Relaxed surfaces of Ba4Sb2Pd (I-42d)

Miller indices refer to the conventional cell with roughly a = 10.3 Å, c = 10.4 Å. A slab's termination, or an adsorbate's site, needn't be the most stable one. Unless it was free, the lattice is the bulk crystal's, which may come from another functional.

A (100) slab (16 Ba, 4 Pd and 8 Sb atoms), relaxed in r2SCAN:
28
Lattice="10.3105 0 0 0 10.4081 0 0 0 26.1105" pbc="T T F"
Pd 0.508 10.28 8.274
Ba 1.242 2.993 8.608
Ba 3.378 9.425 8.582
Sb 2.625 6.168 9.283
Ba 9.753 7.291 9.605
Ba 5.83 5.758 10.182
Sb 8.805 3.928 10.388
Sb 6.48 9.049 10.402
Ba 9.535 0.502 10.926
Sb 2.614 1.301 11.518
Ba 5.991 1.87 11.514
Ba 1.911 4.571 12.303
Ba 3.21 8.368 12.338
Pd 0.006 7.866 12.881
Pd 5.161 5.144 13.229
Ba 8.365 4.642 13.773
Ba 7.066 8.439 13.807
Ba 0.836 0.732 14.597
Sb 7.77 1.301 14.592
Ba 4.38 2.1 15.184
Sb 1.325 3.961 15.708
Sb 3.649 9.083 15.722
Ba 0.674 7.252 15.929
Ba 4.597 5.719 16.506
Sb 7.78 6.842 16.828
Ba 8.533 3.585 17.529
Ba 6.397 10.017 17.502
Pd 5.663 2.73 17.837

A (100) slab (16 Ba, 4 Pd and 8 Sb atoms), relaxed in r2SCAN with the first 11 atoms held:
28
Lattice="10.3105 0 0 0 10.4081 0 0 0 25.4986" pbc="T T F"
Pd 0 0 11.151
Pd 5.155 2.602 11.151
Ba 1.904 3.173 11.889
Ba 3.251 9.837 11.889
Sb 2.578 6.505 12.443
Ba 5.893 5.775 13.055
Ba 9.573 7.235 13.055
Sb 9.018 3.903 13.729
Sb 6.447 9.107 13.729
Ba 9.573 0.571 14.403
Ba 5.893 2.031 14.403
Ba 0.675 0.539 8.219
Ba 4.48 2.063 8.219
Sb 1.575 3.738 8.455
Sb 3.58 9.273 8.455
Ba 4.42 6.059 9.307
Ba 0.735 6.951 9.307
Sb 7.733 6.505 9.891
Ba 8.416 3.302 10.496
Ba 7.05 9.708 10.496
Sb 2.578 1.301 14.715
Ba 1.9 4.574 15.596
Ba 3.255 8.436 15.596
Pd 5.182 5.85 16.088
Pd 10.284 7.16 16.088
Ba 7.961 4.523 16.948
Ba 7.505 8.488 16.948
Sb 7.733 1.301 17.233

A (112) slab (24 Ba, 6 Pd and 12 Sb atoms), relaxed in r2SCAN with the first 18 atoms held:
42
Lattice="8.9574 0 0 0 14.5813 0 0 0 28.184" pbc="T T F"
Ba 6.993 1.868 11.813
Ba 2.514 9.068 11.813
Ba 1.002 4.47 12.136
Ba 5.481 6.466 12.136
Ba 8.336 12.714 12.771
Ba 3.857 12.804 12.771
Sb 1.358 0.909 13.287
Sb 5.837 10.027 13.287
Ba 4.043 2.82 14.306
Sb 7.317 4.554 14.343
Sb 2.838 6.382 14.343
Ba 8.522 8.116 14.306
Pd 5.821 0 14.874
Pd 1.342 10.936 14.874
Ba 8.448 1.778 16.048
Ba 3.97 9.158 16.048
Ba 6.936 11.761 16.371
Ba 2.458 13.756 16.371
Ba 3.833 11.3 8.132
Ba 8.312 14.217 8.132
Ba 6.655 5.242 8.761
Ba 2.177 5.694 8.761
Sb 0.122 2.856 8.883
Sb 4.601 8.08 8.883
Sb 1.257 12.037 9.96
Sb 5.735 13.48 9.96
Ba 2.798 1.022 10.111
Ba 7.277 9.914 10.111
Pd 4.338 3.918 10.608
Pd 8.817 7.018 10.608
Ba 5.363 5.391 17.27
Ba 0.885 5.545 17.27
Sb 3.009 2.623 17.548
Sb 7.488 8.313 17.548
Sb 4.261 11.871 18.513
Sb 8.74 13.646 18.513
Pd 7.56 3.328 18.649
Pd 3.081 7.608 18.649
Ba 5.616 0.567 18.719
Ba 1.138 10.369 18.719
Ba 0.834 1.864 19.935
Ba 5.313 9.072 19.935

A (211) slab (24 Ba, 6 Pd and 12 Sb atoms), relaxed in r2SCAN with the first 16 atoms held:
42
Lattice="8.9574 0 0 0.1128 14.65 0 0 0 28.41" pbc="T T F"
Ba 1.778 5.36 12.078
Ba 6.33 7.39 12.116
Ba 8.011 13.665 12.615
Ba 3.532 13.71 12.693
Pd 1.455 1.768 13.188
Sb 6.006 10.922 13.187
Ba 7.786 3.671 14.145
Sb 4.463 5.428 14.243
Pd 8.957 7.256 14.242
Ba 3.363 8.966 14.212
Sb 5.918 0.844 14.766
Sb 1.528 11.832 14.772
Ba 3.234 2.679 15.917
Ba 7.842 9.959 15.943
Ba 0.283 0.042 16.332
Ba 4.802 12.662 16.294
Ba 3.84 0.47 8.263
Ba 5.071 6.081 8.646
Ba 0.541 6.484 8.619
Sb 2.712 3.626 8.884
Pd 7.17 8.516 9.268
Sb 1.735 13.077 9.835
Ba 4.863 10.929 9.902
Ba 0.113 1.631 9.969
Pd 5.905 14.538 10.387
Sb 3 8.113 10.512
Sb 7.462 4.544 10.63
Ba 0.337 10.172 11.195
Ba 4.733 2.678 11.688
Ba 6.455 6.356 16.839
Ba 2.13 6.393 17.289
Pd 4.434 9.397 17.305
Sb 8.943 3.521 17.654
Pd 3.044 0.025 18.112
Ba 6.143 1.383 18.305
Ba 1.619 11.17 18.416
Sb 7.541 12.769 18.593
Sb 8.717 8.199 19.044
Sb 4.533 4.431 19.181
Ba 6.056 10.022 19.76
Ba 2.144 2.153 19.864
Ba 7.65 5.252 20.286

A (001) slab (16 Ba, 4 Pd and 8 Sb atoms), relaxed in r2SCAN with the first 12 atoms held:
28
Lattice="10.3105 0 0 0 10.3105 0 0 0 26.2081" pbc="T T F"
Ba 4.418 1.904 11.232
Ba 5.893 8.407 11.232
Pd 5.155 5.155 11.803
Ba 8.407 4.418 12.374
Ba 1.904 5.893 12.374
Sb 1.292 2.578 13.104
Sb 9.018 7.733 13.104
Ba 8.407 0.737 13.834
Ba 1.904 9.573 13.834
Pd 5.155 0 14.405
Ba 4.418 3.251 14.976
Ba 5.893 7.059 14.976
Ba 2.032 6.852 7.976
Ba 7.068 4.199 8.576
Sb 3.882 4.719 9.41
Pd 9.799 5.518 9.441
Ba 0.861 2.427 9.716
Ba 9.577 8.72 9.984
Sb 2.54 9.389 10.155
Sb 7.787 1.339 10.276
Sb 2.523 6.495 15.932
Sb 7.77 4.234 16.053
Ba 0.733 3.565 16.224
Ba 9.45 7.582 16.492
Pd 0.511 0.363 16.767
Sb 6.428 9.875 16.798
Ba 3.243 9.355 17.632
Ba 8.279 1.697 18.232

A (213) slab (32 Ba, 8 Pd and 16 Sb atoms), relaxed in r2SCAN with the first 27 atoms held:
56
Lattice="8.9574 0 0 -3.0234 22.2782 0 0 0 28.47" pbc="T T F"
Ba 2.588 17.433 12.11
Pd 4.366 20.31 12.132
Ba 5.538 3.579 12.253
Ba 2.402 7.34 12.501
Ba 6.881 7.429 12.484
Sb 4.382 10.164 12.48
Sb 5.862 15.738 12.476
Sb 1.383 13.944 12.824
Ba 8.505 1.085 13.065
Ba 7.066 12.234 13.117
Ba 1.002 21.405 13.445
Sb -0.097 4.801 13.519
Ba -1.964 18.788 13.622
Pd -0.113 9.574 14.211
Ba 2.588 3.118 14.882
Pd 4.366 5.995 14.904
Ba 2.514 11.542 15.025
Sb 5.862 1.423 15.249
Ba -0.622 15.303 15.273
Ba 3.857 15.392 15.256
Sb 1.358 18.127 15.252
Sb -1.641 21.907 15.596
Ba 5.481 9.048 15.837
Ba 4.043 20.197 15.889
Ba 1.002 7.089 16.217
Sb 5.837 12.764 16.291
Ba 6.993 4.473 16.394
Ba 6.888 5.058 8.316
Ba 5.774 9.288 9.353
Sb 7.644 1.976 9.642
Sb -0.139 7.611 9.64
Ba 2.122 21.909 9.897
Pd 7.116 12.226 9.97
Ba -2.395 21.338 10.011
Sb 4.404 6.055 10.142
Ba 1.37 4.17 10.355
Ba -0.666 15.43 10.351
Sb 0.095 19.091 10.541
Ba 4.203 13.296 10.9
Ba 0.789 10.639 11.018
Pd 2.853 1.29 11.494
Pd 5.788 17.618 16.583
Pd 1.75 14.016 17.409
Ba -0.547 19.465 17.676
Ba -0.419 10.896 17.796
Sb 2.738 9.43 17.926
Ba 8.075 1.069 18.085
Sb 1.452 3.849 18.082
Ba 3.94 1.239 18.157
Sb 7.272 7.648 18.314
Ba 3.156 17.39 18.365
Ba 4.11 6.162 18.613
Ba 3.792 12.428 18.852
Sb 2.593 20.605 19
Pd 6.035 3.452 19.2
Ba -0.682 5.155 20.247
